Relaxed structures from a DFT study of interstitial Li at the I1 stacking fault on (0001) in GaN (P63mc)

They can include metastable forms and reference structures, such as a clean host or a free molecule. Learned potentials proposed many of the starting structures, and made any amorphous part.

A guest at one site (Ga108LiN108, charge +1), relaxed in r2SCAN:
217
Lattice="9.551 -5.5143 0 0 11.0286 0 -1.5918 0.9191 23.3344" pbc="T T T"
Li 4.775 0.92 1.203
N 7.947 -2.751 1.943
N 0.009 0.009 1.943
N 3.213 0.018 1.926
N 6.337 0.018 1.926
N 4.775 2.724 1.926
N 1.57 2.771 1.946
N 7.98 2.771 1.946
N -0.011 5.523 1.943
N 3.181 5.503 1.943
N 6.368 5.502 1.943
N 4.775 8.247 1.946
N 1.603 8.278 1.943
Ga 4.775 -0.995 2.646
Ga 1.6 -0.913 2.587
Ga 7.949 -0.913 2.587
Ga -0.016 1.845 2.595
Ga 3.117 1.878 2.646
Ga 6.433 1.877 2.646
Ga 1.578 4.606 2.595
Ga 4.775 4.586 2.587
Ga 7.971 4.606 2.595
Ga 3.181 7.338 2.595
Ga 6.369 7.337 2.595
Ga 0.015 7.359 2.595
N 1.597 -0.914 4.533
N 7.953 -0.915 4.533
N -0.003 1.842 4.541
N 1.588 4.597 4.541
N 4.775 4.589 4.533
N 7.963 4.597 4.541
N 3.184 7.35 4.541
N 6.366 7.35 4.541
N 0.002 7.356 4.541
N 4.775 -0.926 4.563
N 3.177 1.843 4.563
N 6.374 1.843 4.563
Ga 7.955 -2.755 5.188
Ga 0.002 0.004 5.188
Ga 3.179 -0.001 5.202
Ga 6.371 -0.001 5.202
Ga 1.578 2.766 5.204
Ga 4.775 2.763 5.202
Ga 7.973 2.766 5.204
Ga -0.003 5.518 5.188
Ga 3.182 5.512 5.188
Ga 6.368 5.511 5.188
Ga 1.595 8.273 5.188
Ga 4.775 8.256 5.204
N 7.958 -2.755 7.134
N 0.001 0.002 7.134
N 3.183 0.001 7.141
N 6.367 0.001 7.141
N 1.589 2.759 7.143
N 4.775 2.758 7.141
N 7.961 2.759 7.143
N -0.002 5.516 7.134
N 3.184 5.514 7.134
N 6.367 5.514 7.134
N 1.593 8.273 7.134
N 4.775 8.27 7.143
Ga 6.369 -3.677 7.784
Ga 1.59 -0.919 7.785
Ga 4.775 -0.92 7.787
Ga 7.96 -0.919 7.785
Ga -0.003 1.839 7.784
Ga 3.182 1.84 7.786
Ga 6.368 1.84 7.787
Ga 1.59 4.599 7.784
Ga 4.775 4.598 7.785
Ga 7.96 4.599 7.784
Ga 0.002 7.353 7.784
Ga 3.182 7.351 7.784
N 6.367 -3.676 9.73
N 1.591 -0.918 9.731
N 4.775 -0.918 9.732
N 7.959 -0.918 9.731
N -0.001 1.839 9.73
N 3.183 1.839 9.732
N 6.367 1.839 9.732
N 1.591 4.597 9.73
N 4.775 4.596 9.731
N 7.959 4.597 9.73
N 0 7.353 9.73
N 3.183 7.353 9.73
Ga 4.775 -2.757 10.37
Ga 7.959 -2.756 10.371
Ga 0 0.001 10.372
Ga 3.183 0.001 10.372
Ga 6.367 0.001 10.372
Ga 1.591 2.759 10.371
Ga 4.775 2.758 10.372
Ga 7.96 2.759 10.371
Ga -0.001 5.516 10.372
Ga 3.183 5.515 10.372
Ga 6.367 5.515 10.371
Ga 1.592 8.272 10.371
N 4.775 -2.756 12.322
N 7.959 -2.756 12.323
N 0 0.001 12.323
N 3.183 0.001 12.323
N 6.366 0.001 12.323
N 1.591 2.758 12.322
N 4.774 2.758 12.323
N 7.959 2.758 12.322
N -0.001 5.515 12.323
N 3.183 5.515 12.323
N 6.367 5.515 12.323
N 1.591 8.273 12.323
Ga 7.959 -4.594 12.963
Ga 3.183 -1.837 12.962
Ga 6.367 -1.837 12.963
Ga 1.591 0.92 12.964
Ga 4.775 0.92 12.964
Ga 7.958 0.92 12.963
Ga 0 3.677 12.962
Ga 3.183 3.677 12.964
Ga 6.366 3.677 12.962
Ga 1.591 6.434 12.963
Ga 4.775 6.434 12.963
Ga -0.001 9.192 12.963
N 7.958 -4.595 14.916
N 3.183 -1.836 14.915
N 6.367 -1.837 14.915
N 1.591 0.92 14.917
N 4.774 0.92 14.918
N 7.958 0.92 14.915
N 0 3.676 14.915
N 3.183 3.677 14.917
N 6.365 3.676 14.915
N 1.591 6.434 14.916
N 4.774 6.434 14.915
N -0.001 9.192 14.915
Ga 4.774 -2.756 15.547
Ga 7.959 -2.756 15.547
Ga -0.001 0.001 15.55
Ga 6.366 0.001 15.55
Ga 7.958 2.758 15.547
Ga -0.001 5.515 15.547
Ga 3.183 5.515 15.55
Ga 6.366 5.514 15.547
Ga 1.592 8.273 15.547
Ga 3.183 0.001 15.551
Ga 1.591 2.758 15.551
Ga 4.774 2.758 15.551
N 4.774 -2.755 17.503
N 7.96 -2.756 17.503
N -0.001 0.001 17.507
N 3.183 0.002 17.51
N 6.366 0.001 17.507
N 1.592 2.758 17.51
N 4.774 2.758 17.51
N 7.957 2.758 17.503
N 0 5.514 17.503
N 3.183 5.515 17.507
N 6.366 5.514 17.503
N 1.592 8.274 17.503
Ga 7.955 -4.594 18.131
Ga 3.183 -1.837 18.137
Ga 6.367 -1.84 18.131
Ga 1.59 0.92 18.138
Ga 4.775 0.92 18.139
Ga 7.961 0.921 18.131
Ga -0.001 3.677 18.137
Ga 3.183 3.678 18.138
Ga 6.366 3.677 18.137
Ga 1.589 6.437 18.131
Ga 4.776 6.437 18.131
Ga -0.002 9.189 18.131
N 3.183 -1.835 20.098
N 6.37 -1.843 20.089
N 1.587 0.918 20.104
N 4.778 0.918 20.105
N 7.965 0.92 20.089
N 0.001 3.676 20.098
N 3.182 3.682 20.104
N 6.364 3.676 20.098
N 1.587 6.441 20.089
N 4.778 6.441 20.089
N 7.951 6.434 20.089
N -0.005 9.185 20.089
Ga 4.777 -2.753 20.725
Ga 7.96 -2.76 20.725
Ga 3.182 0 20.725
Ga 6.383 -0.008 20.701
Ga 1.59 2.758 20.724
Ga 4.775 2.759 20.725
Ga 7.956 2.755 20.725
Ga 0.003 5.516 20.725
Ga 3.182 5.535 20.701
Ga 6.362 5.515 20.725
Ga 1.589 8.276 20.725
Ga -0.018 11.02 20.701
N 7.967 -2.764 22.685
N 4.777 -2.745 22.685
N 3.183 0.017 22.702
N 6.412 -0.025 22.663
N 1.604 2.75 22.701
N 4.76 2.75 22.702
N 7.949 2.75 22.685
N 0.011 5.512 22.685
N 6.355 5.512 22.685
N 3.182 5.568 22.663
N 1.588 8.284 22.685
N -0.047 11.003 22.663
Ga 6.378 -1.854 23.325
Ga 3.183 -1.836 23.327
Ga 1.508 0.872 23.251
Ga 4.857 0.872 23.251
Ga 0 3.677 23.326
Ga 6.365 3.677 23.327
Ga 3.182 3.773 23.251
Ga -1.573 6.433 23.325
Ga 7.938 6.432 23.325
Ga 1.582 6.453 23.325
Ga 4.783 6.452 23.325
Ga -0.013 9.175 23.325

A guest at one site (Ga108LiN108, charge +1), relaxed in r2SCAN:
217
Lattice="9.551 -5.5143 0 0 11.0286 0 -1.5918 0.9191 23.3344" pbc="T T T"
Ga 4.776 -2.756 -0.001
Ga 7.96 -2.757 -0.001
Ga 0 0.001 0
Ga 3.184 0.001 0
Ga 6.368 0.001 -0.001
Ga 1.592 2.758 0
Ga 4.775 2.758 -0.002
Ga 7.959 2.759 -0.001
Ga 0.001 5.515 -0.001
Ga 3.184 5.515 -0.001
Ga 6.368 5.515 -0.001
Ga 1.592 8.273 -0.002
N 4.776 -2.756 1.952
N 7.961 -2.757 1.952
N 0.001 0.001 1.955
N 3.183 0.001 1.955
N 6.368 0 1.952
N 1.592 2.758 1.955
N 4.774 2.757 1.952
N 7.959 2.759 1.953
N 0.001 5.516 1.953
N 3.183 5.515 1.953
N 6.368 5.515 1.953
N 1.592 8.275 1.952
Ga 6.369 -3.675 2.583
Ga 1.592 -0.917 2.589
Ga 4.775 -0.918 2.586
Ga 7.96 -0.919 2.583
Ga 0.001 1.839 2.589
Ga 3.183 1.839 2.589
Ga 6.366 1.839 2.583
Ga 1.592 4.596 2.587
Ga 4.775 4.595 2.583
Ga 7.96 4.597 2.587
Ga 0.001 7.355 2.583
Ga 3.183 7.355 2.583
N 6.371 -3.675 4.539
N 1.592 -0.916 4.548
N 4.776 -0.918 4.545
N 7.961 -0.921 4.539
N 0.002 1.838 4.549
N 3.182 1.838 4.548
N 6.364 1.839 4.539
N 1.592 4.596 4.545
N 4.774 4.593 4.539
N 7.96 4.596 4.545
N 0.002 7.356 4.539
N 3.182 7.356 4.539
Ga 7.961 -2.757 5.175
Ga 0 0.001 5.178
Ga 3.185 0.001 5.178
Ga 6.372 0.001 5.164
Ga 1.592 2.759 5.178
Ga 4.774 2.757 5.175
Ga 7.957 2.754 5.164
Ga -0.002 5.519 5.164
Ga 3.187 5.519 5.164
Ga 6.363 5.516 5.165
Ga 1.592 8.275 5.175
Ga 4.778 8.268 5.164
N 7.966 -2.76 7.139
N 3.19 -0.003 7.146
N 6.38 0 7.122
N 7.952 2.749 7.122
N 1.592 2.766 7.146
N 4.77 2.755 7.138
N -0.004 5.526 7.122
N 3.189 5.526 7.122
N 6.356 5.514 7.122
N 1.592 8.28 7.138
N 4.783 8.263 7.122
N -0.006 11.026 7.146
Ga 4.8 -0.932 7.726
Ga 1.592 4.624 7.726
Ga 7.935 4.582 7.726
Ga 1.592 -0.914 7.772
Ga 7.968 -0.919 7.761
Ga 0.003 1.837 7.772
Ga 3.181 1.837 7.772
Ga 6.363 1.832 7.761
Ga 4.767 4.595 7.761
Ga 6.373 7.347 7.761
Ga -0.003 7.361 7.761
Ga 3.187 7.361 7.761
N 4.858 -0.966 9.688
N 7.986 -0.926 9.72
N 6.347 1.82 9.72
N 7.877 4.549 9.688
N 4.749 4.588 9.72
N 1.592 4.691 9.688
N 6.388 7.335 9.72
N -0.006 7.381 9.72
N 3.19 7.381 9.72
N 1.592 -0.877 9.751
N 0.036 1.819 9.751
N 3.148 1.819 9.751
Ga 3.333 -0.085 10.295
Ga 1.592 2.93 10.295
Ga -0.148 10.944 10.295
Ga 7.973 -2.764 10.368
Ga 6.408 -0.008 10.365
Ga 7.932 2.728 10.365
Ga 4.763 2.751 10.368
Ga 6.328 5.506 10.365
Ga -0.012 5.554 10.365
Ga 3.196 5.555 10.365
Ga 4.804 8.243 10.365
Ga 1.592 8.288 10.368
Li 1.592 0.92 11.017
N 4.776 -2.753 12.315
N 7.961 -2.757 12.318
N 0.032 0.019 12.289
N 3.152 0.019 12.289
N 6.365 -0.001 12.315
N 1.592 2.722 12.289
N 4.775 2.757 12.318
N 7.959 2.761 12.315
N 0.003 5.514 12.315
N 3.181 5.514 12.315
N 6.37 5.514 12.315
N 1.592 8.274 12.318
Ga 7.964 -4.594 12.961
Ga 3.182 -1.833 12.961
Ga 6.37 -1.838 12.968
Ga 4.771 0.92 12.961
Ga 7.959 0.92 12.97
Ga 0.002 3.673 12.961
Ga 3.182 3.673 12.961
Ga 6.366 3.676 12.968
Ga 1.592 6.437 12.968
Ga 4.776 6.434 12.97
Ga 0.003 9.195 12.961
Ga 1.592 0.92 13.15
N 7.964 -4.597 14.91
N 3.184 -1.832 14.91
N 6.369 -1.838 14.914
N 4.771 0.917 14.91
N 7.959 0.92 14.913
N 0.005 3.675 14.91
N 3.179 3.675 14.91
N 6.366 3.676 14.914
N 1.592 6.436 14.914
N 4.776 6.434 14.913
N 0 9.197 14.91
N 1.592 0.92 15.014
Ga 4.777 -2.757 15.56
Ga 7.961 -2.757 15.561
Ga 3.208 -0.013 15.598
Ga 6.369 0 15.56
Ga 1.592 2.786 15.598
Ga 4.774 2.757 15.561
Ga 7.958 2.757 15.56
Ga 0 5.517 15.56
Ga 3.184 5.517 15.56
Ga 6.366 5.515 15.56
Ga 1.592 8.274 15.561
Ga -0.024 11.016 15.598
N 4.775 -2.756 17.507
N 7.96 -2.757 17.508
N 3.189 -0.002 17.53
N 6.367 0.002 17.507
N 1.592 2.763 17.53
N 4.775 2.758 17.508
N 7.96 2.758 17.507
N 0 5.515 17.507
N 3.184 5.515 17.507
N 6.368 5.516 17.507
N 1.592 8.274 17.508
N -0.004 11.027 17.53
Ga 7.954 -4.592 18.163
Ga 6.367 -1.837 18.153
Ga 1.592 0.92 18.164
Ga 4.781 0.922 18.163
Ga 7.96 0.92 18.153
Ga -0.005 3.681 18.163
Ga 3.189 3.681 18.163
Ga 6.368 3.678 18.153
Ga 1.592 6.434 18.153
Ga 4.776 6.434 18.153
Ga 0 9.186 18.163
Ga 3.185 9.185 18.163
N 7.958 -4.593 20.108
N 3.184 -1.839 20.108
N 6.367 -1.837 20.102
N 1.592 0.92 20.109
N 4.777 0.921 20.108
N 7.96 0.92 20.101
N -0.001 3.678 20.108
N 3.185 3.678 20.108
N 6.368 3.677 20.101
N 1.592 6.434 20.101
N 4.776 6.434 20.101
N 0 9.19 20.108
Ga 4.777 -2.757 20.746
Ga 7.958 -2.755 20.748
Ga -0.001 0.001 20.747
Ga 3.185 0.001 20.747
Ga 6.369 0 20.746
Ga 1.592 2.759 20.747
Ga 4.777 2.759 20.748
Ga 7.958 2.757 20.746
Ga 0 5.517 20.746
Ga 3.184 5.517 20.746
Ga 6.366 5.515 20.746
Ga 1.592 8.271 20.748
N 4.777 -2.757 22.696
N 7.96 -2.756 22.698
N 0 0.002 22.697
N 3.184 0.001 22.697
N 6.368 0 22.696
N 1.591 2.758 22.697
N 4.776 2.758 22.698
N 7.959 2.758 22.696
N 0 5.515 22.696
N 3.184 5.516 22.696
N 6.368 5.515 22.696
N 1.592 8.272 22.698

A guest at one site (Ga108LiN108, charge +1), relaxed in r2SCAN:
217
Lattice="9.551 -5.5143 0 0 11.0286 0 -1.5918 0.9191 23.3344" pbc="T T T"
Li 1.592 0.919 1.205
N 4.764 -2.752 1.944
N 7.938 -2.744 1.947
N 0.03 0.017 1.927
N 3.154 0.017 1.927
N 6.357 0.008 1.944
N 1.592 2.723 1.927
N 4.798 2.77 1.947
N 7.971 2.763 1.944
N -0.001 5.502 1.944
N 3.185 5.502 1.944
N 6.378 5.522 1.944
N 1.592 8.247 1.947
Ga 4.767 -0.913 2.588
Ga 7.947 -0.909 2.596
Ga 6.383 1.844 2.596
Ga -0.066 1.877 2.647
Ga 3.251 1.877 2.647
Ga 1.592 4.585 2.588
Ga 4.789 4.606 2.596
Ga 7.969 4.601 2.588
Ga -0.002 7.337 2.596
Ga 3.187 7.337 2.596
Ga 6.353 7.359 2.596
Ga 1.592 10.033 2.647
N 6.365 -3.673 4.542
N 4.77 -0.915 4.534
N 7.956 -0.918 4.542
N 6.371 1.841 4.542
N 1.592 4.588 4.534
N 4.78 4.597 4.542
N 7.966 4.599 4.534
N 0.002 7.349 4.542
N 3.183 7.349 4.542
N -0.006 1.842 4.564
N 3.191 1.842 4.564
N 1.593 10.102 4.564
Ga 4.772 -2.756 5.189
Ga 7.946 -2.749 5.205
Ga 3.188 -0.002 5.203
Ga 6.365 0.003 5.189
Ga 1.592 2.762 5.203
Ga 4.79 2.765 5.205
Ga 7.964 2.758 5.189
Ga -0.001 5.511 5.189
Ga 3.185 5.511 5.189
Ga 6.371 5.517 5.189
Ga 1.592 8.256 5.205
Ga -0.003 11.026 5.203
N 4.775 -2.756 7.135
N 7.958 -2.756 7.144
N 0.001 0 7.142
N 3.184 0 7.142
N 6.366 0.001 7.135
N 1.593 2.757 7.142
N 4.779 2.759 7.144
N 7.961 2.758 7.135
N 0.001 5.513 7.135
N 3.184 5.513 7.135
N 6.37 5.515 7.135
N 1.593 8.269 7.144
Ga 1.593 -0.92 7.788
Ga 4.777 -0.92 7.786
Ga 7.959 -0.917 7.785
Ga -0.001 1.839 7.787
Ga 3.186 1.839 7.788
Ga 6.371 1.838 7.785
Ga 1.593 4.597 7.786
Ga 4.777 4.598 7.785
Ga 7.959 4.595 7.786
Ga -0.001 7.35 7.785
Ga 3.186 7.35 7.785
Ga 6.365 7.352 7.785
N 6.367 -3.676 9.731
N 1.592 -0.919 9.733
N 4.776 -0.919 9.732
N 7.96 -0.918 9.731
N 0 1.838 9.733
N 3.185 1.838 9.733
N 6.369 1.838 9.731
N 1.593 4.596 9.732
N 4.777 4.596 9.731
N 7.96 4.595 9.732
N 0 7.352 9.731
N 3.185 7.352 9.731
Ga 4.776 -2.757 10.372
Ga 7.959 -2.757 10.372
Ga 0 0 10.373
Ga 3.184 0 10.373
Ga 6.368 0 10.372
Ga 1.592 2.757 10.373
Ga 4.777 2.758 10.371
Ga 7.96 2.757 10.372
Ga 0 5.514 10.372
Ga 3.185 5.514 10.372
Ga 6.368 5.515 10.372
Ga 1.593 8.271 10.371
N 4.776 -2.757 12.324
N 7.96 -2.757 12.323
N 0.001 0.001 12.324
N 3.184 0 12.324
N 6.368 0 12.324
N 1.592 2.757 12.324
N 4.776 2.757 12.323
N 7.96 2.757 12.324
N 0.001 5.514 12.324
N 3.184 5.514 12.324
N 6.368 5.515 12.324
N 1.592 8.271 12.323
Ga 7.96 -4.595 12.965
Ga 3.184 -1.838 12.964
Ga 6.368 -1.838 12.963
Ga 1.592 0.919 12.965
Ga 4.776 0.919 12.964
Ga 7.96 0.919 12.964
Ga 0 3.676 12.965
Ga 3.184 3.676 12.963
Ga 6.368 3.677 12.964
Ga 1.592 6.433 12.964
Ga 4.776 6.433 12.964
Ga 0.001 9.191 12.963
N 7.96 -4.595 14.918
N 3.184 -1.838 14.916
N 6.369 -1.839 14.916
N 1.592 0.919 14.918
N 4.776 0.919 14.916
N 7.96 0.919 14.916
N 0 3.676 14.918
N 3.183 3.676 14.916
N 6.368 3.677 14.916
N 1.592 6.434 14.916
N 4.776 6.433 14.916
N 0.001 9.192 14.916
Ga 4.777 -2.757 15.548
Ga 6.368 -0.001 15.548
Ga 4.775 2.757 15.548
Ga 7.96 2.758 15.548
Ga 3.184 5.514 15.548
Ga 1.592 8.272 15.548
Ga 7.96 -2.757 15.552
Ga 0 0.001 15.552
Ga 3.184 0 15.551
Ga 1.592 2.757 15.552
Ga 0 5.514 15.551
Ga 6.368 5.515 15.551
N 4.778 -2.757 17.504
N 7.96 -2.757 17.511
N 0 0.001 17.511
N 3.184 0 17.508
N 6.369 -0.001 17.504
N 1.591 2.757 17.511
N 4.774 2.758 17.504
N 7.961 2.759 17.504
N 0 5.515 17.508
N 3.183 5.513 17.504
N 6.368 5.515 17.508
N 1.591 8.273 17.504
Ga 7.959 -4.595 18.139
Ga 6.368 -1.838 18.138
Ga 1.593 0.919 18.139
Ga 4.779 0.92 18.132
Ga 7.958 0.922 18.132
Ga 0 3.677 18.139
Ga 3.184 3.676 18.138
Ga 6.367 3.674 18.132
Ga 1.594 6.436 18.132
Ga 4.773 6.434 18.132
Ga 0 9.191 18.138
Ga 3.185 9.188 18.132
N 6.37 -1.839 20.099
N 1.596 0.917 20.105
N 4.783 0.919 20.09
N 7.956 0.926 20.09
N 0 3.681 20.105
N 3.182 3.675 20.099
N 6.364 3.67 20.09
N 1.596 6.44 20.09
N 4.769 6.434 20.09
N 7.956 6.431 20.105
N 0 9.193 20.099
N 3.188 9.185 20.09
Ga 7.959 -2.756 20.726
Ga 0 0 20.726
Ga 3.201 -0.009 20.702
Ga 6.372 0.001 20.726
Ga 1.593 2.758 20.726
Ga 4.774 2.754 20.726
Ga 7.957 2.761 20.726
Ga 0 5.534 20.702
Ga 3.18 5.515 20.726
Ga 6.351 5.505 20.702
Ga 1.594 8.275 20.726
Ga 4.778 8.268 20.726
N 7.973 -2.765 22.702
N 0 0.016 22.703
N 3.23 -0.026 22.664
N 6.379 -0.003 22.686
N 1.578 2.75 22.702
N 4.767 2.749 22.686
N 7.957 2.769 22.686
N 3.172 5.511 22.686
N 6.322 5.488 22.664
N 0 5.567 22.664
N 1.595 8.284 22.686
N 4.785 8.264 22.686
Ga 6.369 -1.838 23.328
Ga 1.675 0.872 23.252
Ga 4.796 0.917 23.326
Ga 7.951 0.938 23.326
Ga 3.183 3.676 23.328
Ga 6.356 3.66 23.326
Ga 0 3.772 23.252
Ga 4.756 6.432 23.326
Ga 7.877 6.386 23.252
Ga 1.601 6.452 23.326
Ga 0 9.192 23.328
Ga 3.196 9.174 23.326

A guest at one site (Ga108LiN108, charge +1), relaxed in r2SCAN:
217
Lattice="9.551 -5.5143 0 0 11.0286 0 -1.5918 0.9191 23.3344" pbc="T T T"
Ga 4.788 -2.763 0.003
Ga 6.382 -0.001 0.003
Ga 9.548 0.021 0.003
Ga 7.946 2.751 0.003
Ga 3.186 5.535 0.003
Ga 6.352 5.513 0.003
Ga 3.25 -0.034 0.054
Ga 1.592 2.838 0.054
Ga 9.484 5.48 0.054
N 4.779 -2.754 1.949
N 7.965 -2.756 1.941
N 6.37 0.002 1.949
N 4.769 2.758 1.941
N 7.955 2.76 1.949
N 0.001 5.522 1.949
N 3.183 5.523 1.949
N 6.364 5.516 1.949
N 1.592 8.283 1.941
N 3.19 0.001 1.971
N 1.592 2.769 1.971
N -0.007 11.029 1.971
Ga 6.37 -3.675 2.596
Ga 1.592 -0.919 2.61
Ga 4.789 -0.923 2.612
Ga 7.963 -0.916 2.596
Ga -0.004 1.845 2.61
Ga 3.188 1.845 2.61
Ga 6.364 1.84 2.596
Ga 1.592 4.616 2.612
Ga 4.771 4.599 2.596
Ga 7.945 4.592 2.612
Ga -0.001 7.361 2.596
Ga 3.185 7.361 2.596
N 6.369 -3.672 4.542
N 1.592 -0.915 4.549
N 7.96 -0.916 4.542
N 0 1.842 4.549
N 3.183 1.842 4.549
N 6.366 1.842 4.542
N 4.774 4.599 4.542
N 0 7.358 4.542
N 3.183 7.358 4.542
N 4.778 -0.916 4.551
N 1.592 4.602 4.551
N 7.957 4.598 4.551
Ga 4.776 -2.755 5.192
Ga 7.958 -2.752 5.193
Ga -0.002 0.004 5.194
Ga 3.185 0.004 5.194
Ga 6.37 0.005 5.192
Ga 1.592 2.763 5.194
Ga 4.777 2.762 5.193
Ga 7.958 2.759 5.192
Ga -0.002 5.521 5.192
Ga 3.185 5.521 5.192
Ga 6.365 5.519 5.192
Ga 1.592 8.274 5.193
N 4.776 -2.754 7.138
N 7.959 -2.753 7.138
N 0 0.004 7.139
N 3.184 0.004 7.139
N 6.368 0.004 7.138
N 1.592 2.762 7.139
N 4.776 2.762 7.138
N 7.959 2.761 7.138
N -0.001 5.519 7.138
N 3.184 5.519 7.138
N 6.367 5.519 7.138
N 1.592 8.275 7.138
Ga 6.367 -3.672 7.781
Ga 1.591 -0.915 7.781
Ga 4.776 -0.915 7.78
Ga 7.959 -0.915 7.781
Ga 0 1.843 7.781
Ga 3.184 1.843 7.781
Ga 6.367 1.842 7.781
Ga 1.592 4.6 7.78
Ga 4.775 4.6 7.781
Ga 7.958 4.599 7.78
Ga 0 7.357 7.781
Ga 3.184 7.357 7.781
N 6.368 -3.672 9.73
N 1.591 -0.915 9.73
N 4.775 -0.915 9.73
N 7.959 -0.915 9.73
N 0 1.842 9.731
N 3.183 1.843 9.73
N 6.367 1.842 9.73
N 1.592 4.599 9.73
N 4.776 4.6 9.73
N 7.959 4.599 9.73
N 0 7.356 9.73
N 3.184 7.357 9.73
Ga 4.776 -2.753 10.366
Ga 7.959 -2.753 10.367
Ga 0 0.004 10.367
Ga 3.183 0.004 10.365
Ga 6.367 0.004 10.366
Ga 1.592 2.762 10.367
Ga 4.775 2.762 10.366
Ga 7.959 2.761 10.366
Ga 0 5.518 10.366
Ga 3.184 5.518 10.366
Ga 6.368 5.519 10.366
Ga 1.591 8.276 10.366
N 4.776 -2.752 12.321
N 7.959 -2.753 12.323
N 0 0.005 12.323
N 3.182 0.005 12.32
N 6.367 0.004 12.321
N 1.591 2.761 12.323
N 4.775 2.762 12.321
N 7.96 2.761 12.321
N 0 5.517 12.321
N 3.184 5.518 12.321
N 6.369 5.519 12.321
N 1.591 8.276 12.321
Ga 7.959 -4.591 12.96
Ga 3.183 -1.833 12.956
Ga 6.367 -1.834 12.958
Ga 1.591 0.923 12.959
Ga 4.774 0.923 12.956
Ga 7.96 0.923 12.956
Ga 0 3.68 12.96
Ga 3.183 3.68 12.958
Ga 6.368 3.681 12.956
Ga 1.591 6.437 12.956
Ga 4.776 6.437 12.956
Ga 0 9.195 12.958
N 7.96 -4.59 14.918
N 3.183 -1.832 14.911
N 6.367 -1.834 14.916
N 1.591 0.924 14.918
N 4.774 0.923 14.911
N 7.96 0.922 14.911
N 0 3.679 14.918
N 3.183 3.68 14.915
N 6.368 3.682 14.911
N 1.591 6.436 14.911
N 4.777 6.438 14.911
N 0 9.195 14.915
Ga 4.772 -2.753 15.539
Ga 7.958 -2.752 15.546
Ga 0 0.004 15.546
Ga 3.183 0.004 15.545
Ga 6.366 0.007 15.539
Ga 1.592 2.762 15.546
Ga 4.778 2.761 15.539
Ga 7.957 2.759 15.539
Ga 0 5.518 15.545
Ga 3.185 5.521 15.539
Ga 6.367 5.519 15.545
Ga 1.594 8.274 15.539
N 4.768 -2.753 17.497
N 7.955 -2.75 17.512
N 0 0 17.512
N 3.182 0.006 17.506
N 6.364 0.011 17.497
N 1.596 2.764 17.512
N 4.783 2.762 17.497
N 7.955 2.755 17.497
N 0 5.516 17.506
N 3.187 5.525 17.497
N 6.369 5.52 17.506
N 1.595 8.27 17.497
Ga 7.958 -4.591 18.133
Ga 3.18 -1.834 18.133
Ga 6.351 -1.824 18.109
Ga 1.592 0.923 18.133
Ga 4.773 0.927 18.133
Ga 7.957 0.92 18.133
Ga 0 3.681 18.133
Ga 3.2 3.69 18.109
Ga 6.371 3.68 18.133
Ga 1.594 6.434 18.133
Ga 4.777 6.441 18.133
Ga 0 9.176 18.109
N 7.973 -4.583 20.109
N 3.172 -1.83 20.093
N 6.322 -1.807 20.071
N 1.578 0.932 20.109
N 4.766 0.932 20.093
N 7.956 0.912 20.093
N 0 3.665 20.109
N 3.229 3.707 20.071
N 6.379 3.684 20.093
N 1.594 6.426 20.093
N 4.784 6.446 20.093
N 0 9.142 20.071
Ga 7.876 -2.705 20.659
Ga 3.183 0.005 20.735
Ga 6.356 0.021 20.733
Ga 7.951 2.743 20.733
Ga 1.674 2.809 20.659
Ga 4.795 2.764 20.733
Ga 0 5.518 20.735
Ga 3.195 5.535 20.733
Ga 6.368 5.519 20.735
Ga 1.6 8.258 20.733
Ga 4.755 8.278 20.733
Ga 0 10.938 20.659
Li 0 1.843 21.946
N 4.786 -2.76 22.685
N 7.989 -2.77 22.668
N 0 0.039 22.668
N 3.205 -0.008 22.689
N 6.379 -0.001 22.685
N 1.562 2.745 22.668
N 4.765 2.754 22.685
N 7.958 2.774 22.685
N 0 5.544 22.689
N 3.172 5.514 22.685
N 6.346 5.506 22.689
N 1.593 8.289 22.685
Ga 6.376 -1.839 23.329
Ga 3.174 3.675 23.329
Ga 0 9.206 23.329
